Relaxed crystal structures

Sc4PS2 (Cmcm), relaxed in r2SCAN:
{"group": "Cmcm", "cell": {"a": 3.643, "b": 11.894, "c": 12.075}, "sites": [["Sc", "4a", 0, 0, 0], ["Sc", "4c", 0, 0.4497, 0.25], ["Sc", "8f", 0, 0.2751, 0.6238], ["P", "4c", 0, 0.1064, 0.25], ["S", "8f", 0, 0.3635, 0.0628]]}

Ho4BiS2 (Cmcm), relaxed in r2SCAN:
{"group": "Cmcm", "cell": {"a": 4.044, "b": 12.829, "c": 13.21}, "sites": [["Ho", "4a", 0, 0, 0], ["Ho", "4c", 0, 0.4295, 0.25], ["Ho", "8f", 0, 0.2617, 0.6141], ["Bi", "4c", 0, 0.1102, 0.25], ["S", "8f", 0, 0.3684, 0.0582]]}
